Relaxed structures: Fm-3m NaCl(100) on Pm-3m KMgH3(100)

2 cells of NaCl(100) on 2 of KMgH3(100), with [010] along [011]; the film is strained by +1.2% and +1.2% in the plane and −0.2% along its normal. The learned potential PET-MAD placed the film on the substrate, for up to three pairs of terminations. DFT then relaxed up to 6 Å on each side of the interface, with the rest of the substrate held and the rest of the film rigid, and the same atoms of each slab alone.

The interface (14 Cl, 30 H, 10 K, 10 Mg and 14 Na atoms), relaxed in r2SCAN+rVV10:
78
Lattice="3.9735 3.9735 0 -3.9735 3.9735 0 0 0 53.76" pbc="T T F"
H 1.977 1.982 7.178
K -0.002 7.941 7.239
Mg -1.986 5.955 9.053
H -0.066 1.938 9.205
H -2.037 3.908 9.209
H 2.034 4.033 9.206
H 0.061 6.008 9.206
Mg 1.986 5.956 9.418
H 1.984 1.985 11.159
K -0.003 3.971 11.155
K 0 7.946 11.193
H 1.984 5.961 11.276
Mg -1.987 1.987 13.187
H 0 1.987 13.187
Mg 1.987 1.987 13.187
H -1.987 3.974 13.187
H 1.987 3.973 13.187
H 0 5.96 13.187
K 0 0 15.174
H -1.987 1.987 15.174
H 1.987 1.987 15.174
K 0 3.974 15.174
Mg -1.987 1.987 17.161
H 0 1.987 17.161
Mg 1.987 1.987 17.161
H -1.987 3.974 17.161
H 1.987 3.973 17.161
H 0 5.96 17.161
K 0 0 19.148
H -1.987 1.987 19.148
H 1.987 1.987 19.148
K 0 3.974 19.148
Mg -1.987 1.987 21.134
H 0 1.987 21.134
Mg 1.987 1.987 21.134
H -1.987 3.974 21.134
H 1.987 3.973 21.134
H 0 5.96 21.134
K 0.005 3.975 23.124
H -1.979 5.96 23.05
H -1.984 1.988 23.171
K -3.968 3.974 23.175
Mg -1.978 5.961 24.909
H 0.066 2.034 25.122
H 1.952 3.919 25.129
H -1.934 4.03 25.135
H -0.045 5.921 25.142
Mg -1.971 1.988 25.28
K 0.021 3.978 27.019
H -1.941 1.977 27.193
Na -1.827 1.961 29.649
Cl -3.792 3.974 29.855
Cl 0.175 3.95 29.976
Na -1.796 5.96 30.127
Cl -1.794 1.972 32.654
Na -3.775 3.963 32.673
Na 0.195 3.957 32.748
Cl -1.788 5.948 32.767
Na -1.788 1.972 35.49
Cl -3.775 3.959 35.49
Cl 0.199 3.959 35.49
Na -1.788 5.945 35.49
Cl -1.788 1.972 38.259
Na -3.775 3.959 38.259
Na 0.199 3.959 38.259
Cl -1.788 5.945 38.259
Na -1.788 1.972 41.027
Cl -3.775 3.959 41.027
Cl 0.199 3.959 41.027
Na -1.788 5.945 41.027
Cl -1.786 1.97 43.784
Na -3.763 3.964 43.815
Na 0.21 3.964 43.815
Cl -1.786 5.944 43.784
Na -1.784 1.971 46.513
Na -1.784 5.944 46.513
Cl -3.772 3.956 46.616
Cl 0.201 3.955 46.616

The strained slab of Fm-3m NaCl(100) alone (14 Cl and 14 Na atoms), relaxed in r2SCAN+rVV10:
28
Lattice="3.9735 3.9735 0 -3.9735 3.9735 0 0 0 30.24" pbc="T T F"
Cl -3.746 3.956 6.766
Cl 0.226 3.957 6.765
Na -1.765 1.961 6.864
Na -1.757 5.938 6.866
Cl -1.768 1.971 9.591
Na -3.757 3.961 9.558
Na 0.221 3.963 9.556
Cl -1.767 5.945 9.594
Na -1.768 1.978 12.35
Cl -3.755 3.965 12.35
Cl 0.218 3.965 12.35
Na -1.768 5.951 12.35
Cl -1.768 1.978 15.118
Na -3.755 3.965 15.118
Na 0.218 3.965 15.118
Cl -1.768 5.951 15.118
Na -1.768 1.978 17.887
Cl -3.755 3.965 17.887
Cl 0.218 3.965 17.887
Na -1.768 5.951 17.887
Cl -1.767 1.977 20.643
Cl -1.767 5.95 20.643
Na -3.744 3.97 20.674
Na 0.23 3.97 20.674
Na -1.765 1.977 23.372
Na -1.765 5.95 23.372
Cl -3.753 3.962 23.475
Cl 0.221 3.962 23.475
